Relaxed structures: Bi(0001) on Al-ended Ta2AlC(0001) (211 MAX structure)

The metal film is strained to fit the substrate, and the learned potential PET-MAD placed it. DFT then relaxed the substrate's upper half and the film's two nearest planes, with the rest of the film rigid.

The strained film alone (42 Bi atoms), relaxed in r2SCAN+rVV10:
42
Lattice="6.1373 5.3151 0 -7.6716 13.2878 0 0 0 34.9657" pbc="T T F"
Bi 0.029 0.896 19.556
Bi 1.571 5.088 19.568
Bi -1.497 8.112 19.566
Bi 3.1 9.251 19.556
Bi -4.576 11.151 19.552
Bi 0.032 12.293 19.555
Bi -3.033 15.327 19.563
Bi -0.482 3.396 21.171
Bi 4.121 4.536 21.178
Bi -3.548 6.428 21.179
Bi 1.045 7.577 21.177
Bi -2.028 10.61 21.178
Bi -5.09 13.643 21.176
Bi -0.482 14.786 21.178
Bi 2.137 2.988 23.693
Bi -0.931 6.025 23.693
Bi 3.672 7.164 23.693
Bi -4 9.062 23.693
Bi 0.603 10.201 23.693
Bi -2.466 13.238 23.693
Bi -0.931 17.414 23.693
Bi 0.091 1.216 25.306
Bi 1.626 5.392 25.306
Bi -1.443 8.429 25.306
Bi 3.16 9.568 25.306
Bi -4.512 11.467 25.306
Bi 0.091 12.605 25.306
Bi -2.977 15.643 25.306
Bi -0.42 3.62 27.704
Bi 4.183 4.759 27.704
Bi -3.489 6.658 27.704
Bi 1.114 7.797 27.704
Bi -1.954 10.834 27.704
Bi -5.023 13.871 27.704
Bi -0.42 15.01 27.704
Bi 2.137 2.988 29.317
Bi -0.931 6.025 29.317
Bi 3.672 7.164 29.317
Bi -4 9.062 29.317
Bi 0.603 10.201 29.317
Bi -2.466 13.238 29.317
Bi -0.931 17.414 29.317

The substrate's slab alone (30 Al, 30 C and 60 Ta atoms), relaxed in r2SCAN+rVV10:
120
Lattice="6.1373 5.3151 0 -7.6716 13.2878 0 0 0 34.9657" pbc="T T F"
Ta 0.003 1.773 5.5
Ta -1.532 4.43 5.5
Ta 1.537 4.43 5.5
Ta 4.606 4.43 5.5
Ta -3.066 7.088 5.5
Ta 0.003 7.088 5.5
Ta 3.071 7.088 5.5
Ta -4.6 9.745 5.5
Ta -1.532 9.745 5.5
Ta 1.537 9.745 5.5
Ta -6.135 12.403 5.5
Ta -3.066 12.403 5.5
Ta 0.003 12.403 5.5
Ta -4.6 15.06 5.5
Ta -1.532 15.06 5.5
C 0.002 0.001 6.7
C -1.532 2.658 6.7
C 1.536 2.658 6.7
C -3.067 5.316 6.7
C 0.002 5.316 6.7
C 3.071 5.316 6.7
C -4.601 7.973 6.7
C -1.532 7.973 6.7
C 1.536 7.973 6.7
C -6.135 10.631 6.7
C -3.067 10.631 6.7
C 0.002 10.631 6.7
C -4.601 13.289 6.7
C -1.532 13.288 6.7
C -3.067 15.946 6.7
Ta 0.002 3.544 7.965
Ta 3.071 3.544 7.965
Ta -1.532 6.201 7.965
Ta 1.536 6.201 7.965
Ta 4.605 6.201 7.965
Ta -3.067 8.859 7.965
Ta 0.002 8.859 7.965
Ta 3.071 8.859 7.965
Ta -4.601 11.517 7.965
Ta -1.533 11.517 7.965
Ta 1.536 11.517 7.965
Ta -6.136 14.174 7.965
Ta -3.067 14.174 7.965
Ta 0.002 14.174 7.965
Ta -1.532 16.832 7.965
Al 0 1.772 10.207
Al -1.534 4.429 10.207
Al 1.534 4.429 10.207
Al 4.603 4.429 10.207
Al -3.069 7.087 10.207
Al 0 7.087 10.207
Al 3.069 7.087 10.207
Al -4.603 9.744 10.207
Al -1.534 9.744 10.207
Al 1.534 9.744 10.207
Al -6.137 12.402 10.207
Al -3.069 12.402 10.207
Al 0 12.402 10.207
Al -4.603 15.06 10.207
Al -1.534 15.06 10.207
Ta 0 3.543 12.427
Ta 3.069 3.543 12.427
Ta -1.534 6.201 12.427
Ta 1.534 6.201 12.427
Ta 4.603 6.201 12.427
Ta -3.069 8.858 12.427
Ta 0 8.859 12.427
Ta 3.069 8.859 12.427
Ta -4.603 11.516 12.427
Ta -1.534 11.516 12.427
Ta 1.534 11.516 12.427
Ta -6.137 14.174 12.427
Ta -3.069 14.174 12.427
Ta 0 14.174 12.427
Ta -1.534 16.831 12.427
C 1.531 2.656 13.688
C -0.003 5.314 13.688
C 3.066 5.314 13.688
C 6.134 5.314 13.688
C -1.537 7.971 13.688
C 1.531 7.971 13.688
C 4.6 7.971 13.688
C -3.072 10.629 13.688
C -0.003 10.629 13.688
C 3.066 10.629 13.688
C -4.606 13.286 13.688
C -1.537 13.286 13.688
C 1.532 13.286 13.688
C -3.071 15.944 13.688
C -0.003 15.944 13.688
Ta -0.006 1.769 14.944
Ta -1.54 4.426 14.944
Ta 1.529 4.426 14.944
Ta 4.597 4.426 14.944
Ta -3.074 7.084 14.944
Ta -0.006 7.084 14.944
Ta 3.063 7.084 14.944
Ta -4.609 9.741 14.944
Ta -1.54 9.741 14.944
Ta 1.529 9.741 14.944
Ta -6.143 12.399 14.944
Ta -3.074 12.399 14.944
Ta -0.006 12.399 14.944
Ta -4.609 15.056 14.944
Ta -1.54 15.056 14.944
Al -0.003 3.542 17.164
Al 3.066 3.542 17.164
Al -1.537 6.2 17.164
Al 1.532 6.2 17.164
Al 4.6 6.2 17.164
Al -3.071 8.857 17.164
Al -0.003 8.857 17.164
Al 3.066 8.857 17.164
Al -4.606 11.515 17.164
Al -1.537 11.515 17.164
Al 1.532 11.515 17.164
Al -6.14 14.172 17.164
Al -3.071 14.172 17.164
Al -0.003 14.172 17.164
Al -1.537 16.83 17.164

The strained film alone (42 Bi atoms), relaxed in r2SCAN+rVV10:
42
Lattice="6.1373 5.3151 0 -7.6716 13.2878 0 0 0 34.9657" pbc="T T F"
Bi 2.147 4.698 19.17
Bi -0.922 7.735 19.17
Bi 3.681 8.874 19.17
Bi -3.991 10.772 19.17
Bi 0.612 11.911 19.17
Bi -7.06 13.809 19.17
Bi -2.456 14.948 19.17
Bi 0.096 3.018 20.789
Bi 4.699 4.157 20.789
Bi -2.972 6.055 20.789
Bi 1.631 7.194 20.789
Bi -1.438 10.231 20.789
Bi -4.507 13.268 20.789
Bi 0.096 14.407 20.789
Bi 2.73 2.667 23.339
Bi -0.339 5.704 23.339
Bi 4.264 6.843 23.339
Bi -3.408 8.742 23.339
Bi 1.195 9.88 23.339
Bi -6.476 11.779 23.339
Bi -1.873 12.918 23.339
Bi 0.684 0.895 24.952
Bi 2.218 5.072 24.952
Bi -0.85 8.109 24.952
Bi 3.753 9.248 24.952
Bi -3.919 11.146 24.952
Bi 0.684 12.285 24.952
Bi -2.385 15.322 24.952
Bi 0.172 3.3 27.35
Bi 4.775 4.439 27.35
Bi -2.896 6.337 27.35
Bi 1.707 7.476 27.35
Bi -1.362 10.513 27.35
Bi -4.431 13.55 27.35
Bi 0.173 14.689 27.35
Bi 2.73 2.667 28.963
Bi -0.339 5.704 28.963
Bi 4.264 6.843 28.963
Bi -3.408 8.742 28.963
Bi 1.195 9.88 28.963
Bi -6.476 11.779 28.963
Bi -1.873 12.918 28.963
